Relaxed structures from a DFT study of an O vacancy in amorphous Ga-Zn oxide (Ga:Zn = 1:1)

They can include metastable forms and reference structures, such as a clean host or a free molecule. Learned potentials proposed many of the starting structures, and made any amorphous part.

A periodic cell (Ga36O89Zn36, charge +2), relaxed in HSE06:
161
Lattice="12.6973 0 0 0 12.6973 0 0 0 12.6973" pbc="T T T"
O 3.003 2.444 -0.001
O 0.268 12.041 0.05
O 8.078 1.137 0.056
Zn 7.08 7.208 0.136
Zn 2.502 7.993 0.082
O 5.395 1.029 0.156
O 0.52 7.306 0.167
Zn 6.934 2.646 0.385
Ga 0.885 5.55 0.849
O 7.42 11.421 0.878
Zn 12.04 8.757 1.091
O 3.126 11.596 1.089
O 8.155 8.575 1.238
O 10.391 12.568 1.381
Ga 8.555 0.113 1.516
Zn 4.042 0.61 1.474
Zn 10.1 4.653 1.527
O 5.841 6.293 1.509
Ga 11.395 1.586 1.704
O 11.993 5.241 1.834
O 3.119 8.645 1.834
Zn 1.219 11.608 1.782
Zn 2.106 2.84 1.893
O 0.51 1.715 1.997
Ga 7.155 9.925 1.966
O 7.141 3.405 2.104
O 2.077 4.78 2.113
O 0.486 9.851 2.176
O 8.659 5.827 2.309
O 10.866 7.816 2.34
O 10.288 2.93 2.426
Zn 4.156 10.524 2.389
Ga 6.905 5.178 2.522
Zn 4.661 7.545 2.535
O 5.575 9.274 2.509
Ga 9.081 7.619 2.564
O 3.419 1.807 2.829
Ga 1.681 8.754 2.974
O 7.941 0.722 3.106
Ga 11.869 6.497 3.143
O 4.97 12.222 3.138
O 0.93 7.094 3.208
O 7.898 10.575 3.489
Ga 7.345 2.386 3.606
Ga 2.141 5.727 3.693
O 1.609 12.091 3.693
O 11.29 0.978 3.816
Zn 0.665 1.091 3.837
Zn 6.733 12.082 3.94
O 3.542 6.895 4.068
Ga 4.284 0.952 4.158
Ga 10.362 2.562 4.226
O 6.273 5.031 4.212
O 8.72 8.046 4.321
O 5.79 2.068 4.579
O 2.2 9.364 4.657
O 8.623 3.044 4.811
Zn 10.609 12.179 4.785
O 11.406 6.214 4.855
Ga 1.26 10.926 5.03
O 1.292 5.044 5.147
Ga 8.139 9.664 5.061
O 1.468 1.998 5.323
Zn 7.744 5.155 5.344
O 12.171 11.018 5.376
Zn 5.276 3.704 5.472
O 11.52 3.242 5.579
Zn 10.011 7.361 5.607
Ga 3.351 7.949 5.62
O 9.553 10.672 5.695
O 6.874 11.686 5.814
O 3.97 0.387 5.854
Ga 0.703 3.512 5.921
O 9.611 0.598 6.114
Zn 0.259 6.575 6.096
O 9.052 5.872 6.426
Zn 10.621 4.744 6.522
O 4.964 7.117 6.489
O 4.222 9.539 6.497
Ga 11.09 10.078 6.526
Zn 2.282 0.878 6.615
O 1.963 7.367 6.712
O 7.465 8.997 6.678
Zn 5.588 0.115 6.763
Zn 7.942 2.661 6.775
O 6.71 4.243 6.807
O 11.316 8.322 6.76
Ga 8.323 12.225 6.828
O 1.708 11.498 6.913
Zn 10.891 1.708 6.968
O 4.075 4.281 6.958
Ga 5.75 8.655 7.11
Ga 5.355 5.509 7.424
O 9.711 3.161 7.548
O 7.121 1.049 7.576
O 11.771 5.97 7.604
Ga 3.207 10.571 7.636
O 12.47 0.945 7.67
O 0.951 3.729 7.789
O 11.3 10.951 8.107
Ga 0.135 11.918 8.055
Zn 8.327 6.078 8.232
Zn 2.955 3.479 8.273
O 8.347 11.154 8.301
O 2.586 1.471 8.434
Ga 2.354 7.509 8.485
O 9.276 7.799 8.529
O 4.404 11.727 8.548
Ga 11.129 7.532 8.562
Ga 8.238 9.311 8.588
O 6.46 6.301 8.653
O 2.456 9.337 8.75
Zn 0.475 2.188 8.927
Zn 12.622 5.04 9.047
O 6.174 9.034 9.011
O 3.906 6.788 9.217
Ga 9.663 3.343 9.357
Ga 3.69 0.505 9.512
Zn 6.945 1.343 9.52
O 1.255 6.509 9.634
O 8.827 4.913 9.699
O 12.163 8.779 9.737
Zn 5.721 10.809 9.84
O 0.557 11.613 9.825
O 11.499 3.464 9.872
Ga 5.571 7.348 9.853
O 8.759 1.915 10.03
Zn 10.959 10.319 9.973
O 5.019 1.647 10.092
Zn 1.174 9.773 10.136
Zn 8.752 11.725 10.138
O 2.928 3.865 10.206
O 11.209 6.38 10.187
O 9.006 9.767 10.338
O 6.953 12.272 10.489
Zn 2.856 5.769 10.585
O 0.788 1.791 10.785
Ga 9.665 5.827 11.044
Zn 12.669 7.308 11.025
O 10.425 12.138 11.049
O 2.86 12.48 11.033
Ga 1.001 0.038 11.225
Ga 1.851 3.118 11.476
Zn 9.66 1.276 11.6
O 5.607 7.138 11.612
Ga 4.603 2.41 11.736
O 2.329 9.557 11.665
O 5.178 10.87 11.745
Ga 11.612 3.523 11.752
O 8.727 7.097 11.866
Zn 9.319 8.887 12.05
O 0.575 4.287 12.146
Ga 3.387 10.975 12.058
O 5.656 3.817 12.194
O 10.183 4.556 12.274
Ga 6.387 12.278 12.254
O 2.938 6.1 12.472
O 11.191 1.956 12.555
Zn 4.811 5.532 12.618
O 10.952 9.784 12.564
Ga 11.165 11.6 12.672

A periodic cell (Ga36O89Zn36, charge +2), relaxed in r2SCAN:
161
Lattice="12.6973 0 0 0 12.6973 0 0 0 12.6973" pbc="T T T"
O 8.07 1.026 0.123
O 0.517 7.267 0.167
Zn 7.135 7.309 0.209
O 5.408 0.978 0.287
Zn 6.996 2.573 0.521
Ga 0.598 5.503 0.822
Zn 12.091 8.789 1.122
O 7.243 11.357 1.06
O 3.058 11.659 1.083
O 10.363 12.481 1.365
Ga 11.381 1.472 1.498
Zn 10.087 4.586 1.504
O 5.859 6.233 1.486
O 7.922 8.554 1.469
Ga 8.511 12.677 1.599
Zn 4.275 0.282 1.698
Zn 2.13 2.686 1.715
Zn 1.248 11.706 1.667
O 3.117 8.131 1.752
O 0.477 1.524 1.936
O 1.904 4.683 1.891
O 11.85 5.334 1.98
O 0.578 9.933 2.115
Ga 6.896 9.872 2.205
O 10.347 2.796 2.323
O 7.035 3.347 2.262
O 8.687 5.745 2.316
O 10.797 7.971 2.387
Ga 6.914 5.15 2.523
Ga 9.03 7.566 2.545
Zn 4.697 7.417 2.588
O 3.478 1.755 2.726
Ga 1.83 8.814 2.823
O 7.825 0.69 3.127
O 5.484 9.134 3.11
Ga 11.829 6.696 3.207
O 0.928 7.201 3.25
Ga 2.025 5.67 3.417
O 4.758 12.07 3.506
O 7.829 10.609 3.611
Zn 0.416 1.035 3.834
Ga 7.409 2.36 3.755
O 1.771 12.287 3.802
O 11.2 0.802 3.998
O 3.65 6.307 4.012
Ga 3.395 0.608 4.137
Ga 10.398 2.477 4.141
Zn 6.639 12.14 4.051
Zn 4.329 10.236 4.223
O 6.341 5.281 4.276
O 8.513 7.796 4.357
O 2.433 9.621 4.39
O 8.774 2.985 4.817
O 1.222 5.042 4.946
O 11.362 6.507 4.944
Zn 10.585 11.91 4.942
Ga 8.178 9.566 5.048
Ga 1.329 10.951 5.005
O 1.485 1.991 5.127
O 6.171 2.282 5.138
Zn 7.642 6.149 5.242
Zn 5.452 3.996 5.419
O 12.283 10.884 5.39
O 11.482 3.279 5.48
O 9.889 10.091 5.451
Ga 0.635 3.491 5.671
Ga 3.586 6.421 5.818
Zn 9.963 7.493 5.772
O 3.809 0.605 5.901
O 6.753 11.886 5.917
Zn 0.295 6.553 6.003
O 9.615 0.283 6.286
O 4.417 9.988 6.271
Zn 5.611 0.721 6.403
O 9.041 5.91 6.47
Zn 10.588 4.725 6.552
O 5.171 7.085 6.594
O 7.4 8.95 6.607
Ga 11.338 9.781 6.619
Zn 2.089 1.024 6.7
Zn 7.865 2.818 6.67
O 4.009 4.643 6.691
O 2.124 7.012 6.664
O 1.746 11.636 6.846
Zn 10.802 1.635 6.875
O 12.608 8.409 7.117
Ga 5.621 8.87 7.077
Ga 8.096 12.348 7.062
O 6.782 4.542 7.259
O 12.521 1.022 7.53
O 9.674 3.14 7.492
O 0.947 3.68 7.498
Ga 3.353 10.824 7.517
O 10.078 8.412 7.57
O 7.102 1.228 7.664
Ga 5.353 5.543 7.729
O 11.827 5.907 7.651
Zn 2.883 3.55 7.984
Ga 1.565 8.118 8.004
O 11.337 10.997 7.987
Ga 0.16 11.973 7.956
Zn 8.178 5.792 8.18
Ga 8.447 9.087 8.339
O 8.175 10.991 8.29
O 2.634 1.663 8.445
Ga 11.428 7.553 8.586
O 2.476 9.566 8.556
O 4.371 11.904 8.616
Zn 0.541 5.153 8.764
Zn 0.295 2.318 8.877
O 7.584 7.473 8.937
O 5.534 9.162 8.934
Ga 9.634 3.296 9.315
O 4.822 6.207 9.303
O 1.363 6.884 9.431
Ga 3.663 0.63 9.556
Zn 6.89 1.366 9.611
O 2.282 4.3 9.736
O 8.838 4.896 9.721
O 11.455 3.398 9.754
O 12.375 8.933 9.793
Zn 5.611 10.893 9.808
O 0.516 11.746 9.772
Ga 5.983 7.599 9.886
Zn 11.128 10.45 9.853
O 8.694 1.939 10.056
O 9.29 9.519 10.058
Zn 1.361 9.984 10.15
Zn 8.657 11.408 10.128
O 5.004 1.741 10.194
Zn 3.059 6.099 10.165
O 11.078 6.734 10.259
O 6.986 12.25 10.536
O 0.81 1.945 10.725
Zn 0.06 7.435 11.024
O 10.303 12.011 11.014
O 2.823 12.535 11.042
Ga 9.688 5.796 11.072
Ga 0.985 0.18 11.192
Ga 1.86 3.405 11.282
Zn 9.553 1.137 11.539
Ga 11.607 3.394 11.605
O 5.769 7.312 11.632
Zn 9.65 8.661 11.723
O 2.398 9.541 11.667
O 5.16 10.895 11.745
Ga 4.672 2.362 11.916
O 0.452 4.321 12.088
O 3.139 6.078 12.055
O 8.877 7.018 12.124
Ga 3.384 11.013 12.131
O 10.248 4.484 12.242
O 5.777 3.774 12.279
Ga 6.387 12.221 12.305
O 11.164 1.815 12.386
Zn 4.957 5.57 12.449
O 2.974 2.701 12.512
Zn 2.626 7.852 12.626
O 10.99 9.716 12.558
Ga 11.133 11.531 12.614
O 0.204 12.081 12.653

A periodic cell (Ga36O89Zn36, charge +2), relaxed in HSE06:
161
Lattice="12.6973 0 0 0 12.6973 0 0 0 12.6973" pbc="T T T"
O 8.056 1.019 0.123
O 0.517 7.259 0.164
Zn 7.152 7.297 0.209
O 5.404 0.977 0.281
Zn 6.978 2.568 0.533
Ga 0.599 5.502 0.825
Zn 12.082 8.79 1.122
O 7.24 11.355 1.064
O 3.054 11.67 1.069
O 10.354 12.496 1.359
Ga 11.379 1.484 1.497
Zn 10.094 4.592 1.509
O 5.867 6.23 1.485
O 7.928 8.554 1.47
Zn 1.249 11.676 1.647
Ga 8.505 12.679 1.595
Zn 4.271 0.285 1.697
Zn 2.134 2.689 1.713
O 3.111 8.134 1.767
O 0.467 1.544 1.937
O 1.899 4.689 1.897
O 11.854 5.344 1.982
O 0.58 9.918 2.118
Ga 6.902 9.867 2.204
O 10.356 2.802 2.332
O 7.044 3.35 2.269
O 8.683 5.752 2.31
O 10.796 7.965 2.387
Ga 6.917 5.15 2.522
Ga 9.032 7.567 2.546
Zn 4.694 7.413 2.585
O 3.474 1.75 2.731
Ga 1.825 8.804 2.839
O 7.811 0.694 3.114
O 5.485 9.134 3.097
Ga 11.832 6.699 3.207
O 0.93 7.195 3.261
Ga 2.021 5.662 3.427
O 4.757 12.066 3.504
O 7.825 10.596 3.616
Zn 0.424 1.04 3.826
Ga 7.416 2.36 3.758
O 1.772 12.288 3.811
O 11.205 0.803 4.004
O 3.645 6.295 4.019
Zn 6.643 12.134 4.045
Ga 3.397 0.596 4.131
Ga 10.409 2.474 4.143
Zn 4.33 10.229 4.219
O 6.351 5.283 4.272
O 8.516 7.793 4.354
O 2.429 9.629 4.391
O 8.783 2.963 4.817
O 1.214 5.031 4.948
O 11.365 6.519 4.937
Zn 10.599 11.904 4.948
Ga 8.193 9.557 5.046
Ga 1.332 10.957 5.01
O 1.468 1.993 5.14
O 6.182 2.301 5.14
Zn 7.648 6.157 5.237
Zn 5.445 4.008 5.41
O 9.906 10.062 5.444
O 12.291 10.875 5.393
O 11.479 3.279 5.485
Ga 0.627 3.489 5.683
Ga 3.585 6.425 5.82
Zn 9.967 7.488 5.778
O 3.815 0.622 5.887
O 6.752 11.904 5.911
Zn 0.293 6.551 5.996
O 9.617 0.263 6.291
O 4.418 9.988 6.278
Zn 5.617 0.737 6.389
O 9.041 5.907 6.47
Zn 10.583 4.718 6.563
O 2.122 7.023 6.648
O 5.165 7.093 6.596
O 7.399 8.962 6.6
Ga 11.347 9.779 6.622
Zn 2.1 1.021 6.695
Zn 7.862 2.823 6.672
O 4.008 4.654 6.694
O 1.747 11.637 6.85
Zn 10.79 1.625 6.88
O 12.605 8.409 7.125
Ga 5.626 8.875 7.079
Ga 8.091 12.348 7.058
O 6.776 4.555 7.263
O 12.506 1.016 7.548
O 9.671 3.134 7.505
O 0.945 3.679 7.506
Ga 3.349 10.815 7.521
O 11.83 5.912 7.642
O 10.082 8.411 7.577
O 7.109 1.227 7.666
Ga 5.349 5.553 7.723
Zn 2.876 3.551 7.998
Ga 1.562 8.111 7.995
O 11.352 10.99 7.986
Ga 0.165 11.975 7.963
Zn 8.177 5.791 8.183
Ga 8.452 9.089 8.333
O 8.185 10.989 8.278
O 2.647 1.66 8.437
O 2.465 9.558 8.544
Ga 11.434 7.553 8.583
O 4.353 11.893 8.626
Zn 0.537 5.159 8.76
Zn 0.282 2.318 8.881
O 7.578 7.482 8.919
O 5.539 9.161 8.932
Ga 9.629 3.298 9.324
O 4.827 6.211 9.297
O 1.367 6.881 9.418
Ga 3.66 0.628 9.554
Zn 6.89 1.365 9.612
O 2.278 4.295 9.749
O 8.848 4.902 9.723
O 11.446 3.392 9.767
O 12.372 8.923 9.801
Zn 11.127 10.444 9.847
Zn 5.599 10.891 9.815
O 0.519 11.739 9.772
Ga 5.987 7.598 9.878
O 8.686 1.954 10.072
O 9.287 9.525 10.054
Zn 1.362 9.973 10.144
Zn 8.655 11.41 10.117
O 4.996 1.735 10.195
Zn 3.062 6.091 10.166
O 11.096 6.707 10.242
O 6.985 12.244 10.539
O 0.812 1.934 10.722
Zn 0.064 7.413 11.016
O 10.297 12.012 11.016
O 2.817 12.533 11.035
Ga 9.698 5.804 11.068
Ga 0.983 0.172 11.188
Ga 1.847 3.393 11.282
Zn 9.547 1.139 11.546
Ga 11.599 3.404 11.612
O 5.798 7.308 11.62
Zn 9.639 8.687 11.729
O 2.404 9.55 11.666
O 5.159 10.905 11.75
Ga 4.668 2.36 11.911
O 3.156 6.101 12.049
O 0.451 4.311 12.098
O 8.89 7.03 12.109
Ga 3.386 11.02 12.124
O 10.252 4.5 12.245
O 5.77 3.766 12.274
Ga 6.39 12.225 12.306
O 11.154 1.83 12.392
Zn 4.968 5.577 12.442
O 2.973 2.701 12.502
Zn 2.627 7.862 12.639
O 10.98 9.732 12.571
Ga 11.125 11.544 12.615
O 0.194 12.088 12.649

A periodic cell (Ga36O89Zn36, charge +2), relaxed in r2SCAN:
161
Lattice="12.6973 0 0 0 12.6973 0 0 0 12.6973" pbc="T T T"
O 8.082 1.024 0.095
O 0.526 7.229 0.15
Zn 7.162 7.224 0.21
O 5.425 0.945 0.264
Zn 7.005 2.564 0.536
Ga 0.618 5.467 0.814
O 7.267 11.328 1.007
O 3.074 11.617 1.049
Zn 12.099 8.747 1.106
O 10.374 12.463 1.334
O 7.961 8.535 1.41
Ga 11.397 1.45 1.458
Zn 10.096 4.561 1.48
O 5.889 6.192 1.495
Zn 1.269 11.644 1.644
Ga 8.522 12.655 1.56
Zn 4.281 0.248 1.662
Zn 2.151 2.659 1.702
O 3.128 8.096 1.738
O 0.487 1.516 1.911
O 1.923 4.653 1.886
O 11.862 5.298 1.963
O 0.591 9.885 2.098
Ga 6.923 9.841 2.157
O 10.354 2.762 2.29
O 7.04 3.346 2.277
O 8.708 5.739 2.278
O 10.815 7.944 2.386
Ga 9.043 7.555 2.531
Ga 6.953 5.149 2.586
Zn 4.709 7.379 2.563
O 3.489 1.706 2.709
Ga 1.839 8.765 2.815
O 7.817 0.671 3.077
O 5.524 9.092 3.086
Ga 11.83 6.65 3.198
O 0.93 7.16 3.248
Ga 2.036 5.634 3.417
O 7.859 10.608 3.542
O 4.772 12.018 3.472
Ga 7.426 2.329 3.744
Zn 0.443 1.012 3.802
O 1.779 12.245 3.78
O 11.227 0.761 3.974
O 3.663 6.28 3.995
Zn 6.65 12.115 4.001
Ga 3.414 0.55 4.111
Ga 10.419 2.431 4.105
Zn 4.35 10.184 4.195
O 6.375 5.3 4.326
O 8.496 7.847 4.317
O 2.454 9.588 4.367
O 8.801 2.91 4.806
O 1.222 5.001 4.938
O 11.339 6.444 4.929
Zn 10.62 11.891 4.938
Ga 8.17 9.619 5.027
Ga 1.338 10.907 4.984
O 1.495 1.955 5.122
O 6.199 2.229 5.137
O 11.484 3.248 5.447
Zn 7.359 6.515 5.376
O 12.292 10.809 5.362
Zn 5.559 3.972 5.458
O 9.869 10.116 5.472
Ga 0.633 3.451 5.669
Zn 9.912 7.426 5.729
Ga 3.627 6.358 5.803
O 3.838 0.52 5.874
O 6.822 11.79 5.863
Zn 0.295 6.491 5.999
O 9.653 0.257 6.295
O 4.428 9.928 6.257
Zn 5.645 0.634 6.368
Zn 10.504 4.731 6.427
O 8.908 5.896 6.397
O 5.277 7.002 6.543
O 7.399 8.84 6.542
O 2.163 6.992 6.615
Ga 11.335 9.726 6.599
Zn 2.126 0.973 6.671
Zn 7.889 2.743 6.656
O 4.018 4.606 6.686
O 1.751 11.589 6.827
Zn 10.826 1.638 6.852
Ga 8.141 12.281 7.039
O 12.613 8.349 7.103
Ga 5.631 8.823 7.074
O 6.75 4.414 7.336
O 12.526 0.975 7.515
O 9.686 3.139 7.458
O 0.936 3.649 7.493
O 10.078 8.359 7.535
Ga 3.35 10.763 7.5
O 7.123 1.139 7.633
O 11.779 5.854 7.583
Ga 5.349 5.463 7.763
Ga 0.162 11.926 7.938
Zn 2.861 3.543 7.971
Ga 1.576 8.04 7.984
O 11.349 10.936 7.975
Zn 8.18 5.713 8.15
Ga 8.457 9.012 8.327
O 8.162 10.906 8.258
O 2.637 1.629 8.42
Ga 11.439 7.496 8.544
O 2.476 9.5 8.536
O 4.373 11.859 8.584
Zn 0.366 5.044 8.816
Zn 0.373 2.242 8.855
O 7.57 7.412 8.904
O 5.547 9.123 8.92
Ga 9.686 3.284 9.28
O 4.776 6.215 9.275
O 1.321 6.796 9.389
Ga 3.68 0.595 9.525
Zn 6.927 1.341 9.578
O 11.524 3.434 9.717
O 2.282 4.238 9.736
O 8.852 4.858 9.705
O 12.37 8.881 9.788
Zn 11.131 10.393 9.842
Zn 5.631 10.869 9.771
O 0.53 11.699 9.752
Ga 5.983 7.558 9.88
O 8.752 1.902 9.992
O 9.291 9.459 10.049
Zn 1.359 9.927 10.124
Zn 8.665 11.349 10.096
O 5.029 1.698 10.166
Zn 3.015 6.042 10.154
O 11.136 6.619 10.199
O 7.011 12.224 10.502
O 0.818 1.894 10.718
Ga 9.713 5.767 11.043
Zn 0.065 7.381 11.005
O 10.306 11.964 10.991
O 2.84 12.499 11.013
Ga 1 0.128 11.174
Ga 1.876 3.348 11.279
Zn 9.561 1.104 11.504
Ga 11.63 3.37 11.582
O 5.793 7.256 11.625
O 2.412 9.503 11.64
O 5.178 10.867 11.706
Zn 9.612 8.664 11.763
Ga 4.696 2.325 11.888
O 3.149 6.048 12.042
O 0.477 4.274 12.09
O 8.893 6.984 12.085
Ga 3.402 10.975 12.094
O 10.268 4.455 12.218
O 11.178 1.784 12.343
O 5.789 3.743 12.261
Ga 6.4 12.197 12.267
O 2.999 2.651 12.502
Zn 4.964 5.533 12.451
Zn 2.634 7.82 12.611
O 10.988 9.687 12.559
Ga 11.142 11.502 12.595
O 0.216 12.041 12.639

A periodic cell (Ga36O89Zn36, charge +2), relaxed in HSE06:
161
Lattice="12.6973 0 0 0 12.6973 0 0 0 12.6973" pbc="T T T"
O 8.065 0.981 0.105
O 0.525 7.221 0.144
Zn 7.161 7.26 0.189
O 5.413 0.938 0.262
Zn 6.987 2.53 0.513
Ga 0.607 5.463 0.806
O 7.25 11.317 1.044
O 3.064 11.63 1.049
Zn 12.089 8.752 1.102
O 10.364 12.458 1.34
Ga 11.388 1.446 1.478
Zn 10.102 4.554 1.49
O 5.875 6.191 1.465
O 7.935 8.515 1.452
Zn 1.259 11.636 1.627
Ga 8.514 12.64 1.576
Zn 4.28 0.246 1.678
Zn 2.142 2.651 1.694
O 3.119 8.094 1.747
O 0.475 1.508 1.918
O 1.907 4.651 1.878
O 11.863 5.306 1.962
O 0.589 9.879 2.098
O 7.052 3.311 2.249
Ga 6.91 9.829 2.185
O 10.365 2.764 2.313
O 8.691 5.713 2.291
O 10.804 7.926 2.367
Ga 6.925 5.111 2.502
Ga 9.04 7.528 2.527
Zn 4.703 7.374 2.566
O 3.483 1.712 2.711
Ga 1.834 8.765 2.819
O 7.822 0.655 3.096
O 5.493 9.096 3.077
Ga 11.84 6.662 3.188
O 0.938 7.157 3.243
Ga 2.029 5.624 3.408
O 4.766 12.028 3.484
O 7.833 10.557 3.597
Ga 7.424 2.321 3.738
Zn 0.432 1.002 3.806
O 1.781 12.25 3.791
O 11.213 0.765 3.985
O 3.653 6.256 4.001
Zn 6.652 12.096 4.026
Ga 3.406 0.558 4.112
Ga 10.417 2.436 4.124
Zn 4.338 10.191 4.199
O 6.359 5.245 4.252
O 8.525 7.753 4.336
O 2.437 9.591 4.371
O 8.791 2.925 4.798
O 1.222 4.993 4.928
O 11.374 6.482 4.917
Zn 10.607 11.867 4.928
Ga 8.202 9.518 5.026
Ga 1.34 10.919 4.99
O 1.478 1.954 5.12
O 6.19 2.262 5.119
Zn 7.661 6.112 5.216
Zn 5.455 3.969 5.389
O 9.915 10.024 5.424
O 12.3 10.837 5.373
O 11.488 3.24 5.466
Ga 0.636 3.45 5.663
Ga 3.594 6.386 5.801
Zn 9.975 7.449 5.76
O 3.824 0.585 5.867
O 6.76 11.867 5.892
Zn 0.302 6.513 5.976
O 9.626 0.224 6.272
O 4.426 9.949 6.258
Zn 5.627 0.7 6.369
Zn 10.594 4.679 6.546
O 9.052 5.867 6.451
O 2.131 6.983 6.63
O 5.172 7.055 6.577
O 7.408 8.925 6.581
Ga 11.355 9.74 6.601
Zn 2.109 0.982 6.675
Zn 7.872 2.785 6.652
O 4.018 4.614 6.675
O 1.757 11.599 6.83
Zn 10.798 1.586 6.861
Ga 8.099 12.31 7.039
O 12.614 8.37 7.103
Ga 5.635 8.836 7.059
O 6.787 4.518 7.241
O 12.516 0.978 7.529
O 9.68 3.096 7.486
O 0.953 3.641 7.487
Ga 3.359 10.776 7.501
O 7.118 1.189 7.646
O 11.839 5.873 7.624
O 10.091 8.373 7.557
Ga 5.358 5.514 7.703
Ga 0.174 11.936 7.943
Zn 2.885 3.512 7.978
Ga 1.569 8.073 7.976
O 11.362 10.952 7.966
Zn 8.186 5.753 8.164
Ga 8.461 9.052 8.313
O 8.193 10.951 8.259
O 2.657 1.621 8.417
O 2.474 9.52 8.524
Ga 11.442 7.515 8.564
O 4.362 11.855 8.606
Zn 0.549 5.122 8.739
Zn 0.289 2.28 8.862
O 7.588 7.444 8.9
O 5.548 9.122 8.913
Ga 9.637 3.259 9.305
O 4.837 6.171 9.277
O 1.377 6.843 9.399
Ga 3.669 0.589 9.534
Zn 6.899 1.327 9.592
O 11.455 3.354 9.748
O 2.288 4.258 9.729
O 8.856 4.864 9.704
O 12.382 8.885 9.78
Zn 11.137 10.407 9.827
Zn 5.609 10.853 9.795
O 0.528 11.701 9.753
Ga 5.997 7.559 9.857
O 9.298 9.487 10.033
O 8.696 1.916 10.053
Zn 3.072 6.053 10.146
Zn 1.371 9.935 10.125
Zn 8.664 11.372 10.098
O 5.005 1.696 10.176
O 11.102 6.673 10.223
O 6.995 12.206 10.52
O 0.822 1.896 10.702
Ga 9.705 5.766 11.049
Zn 0.071 7.375 10.997
O 10.306 11.975 10.996
O 2.826 12.494 11.015
Ga 0.993 0.134 11.168
Ga 1.857 3.355 11.262
Zn 9.556 1.101 11.527
Ga 11.608 3.366 11.592
O 5.807 7.269 11.6
O 2.413 9.511 11.646
Zn 9.65 8.648 11.707
O 5.168 10.866 11.73
Ga 4.676 2.32 11.892
O 3.165 6.062 12.029
O 0.46 4.274 12.077
O 8.9 6.993 12.091
Ga 3.395 10.981 12.104
O 10.26 4.462 12.225
O 5.779 3.727 12.254
Ga 6.399 12.185 12.287
O 11.163 1.792 12.372
Zn 4.978 5.538 12.422
O 2.981 2.662 12.482
Zn 2.635 7.823 12.62
O 10.99 9.694 12.55
Ga 11.135 11.506 12.595
O 0.204 12.051 12.63
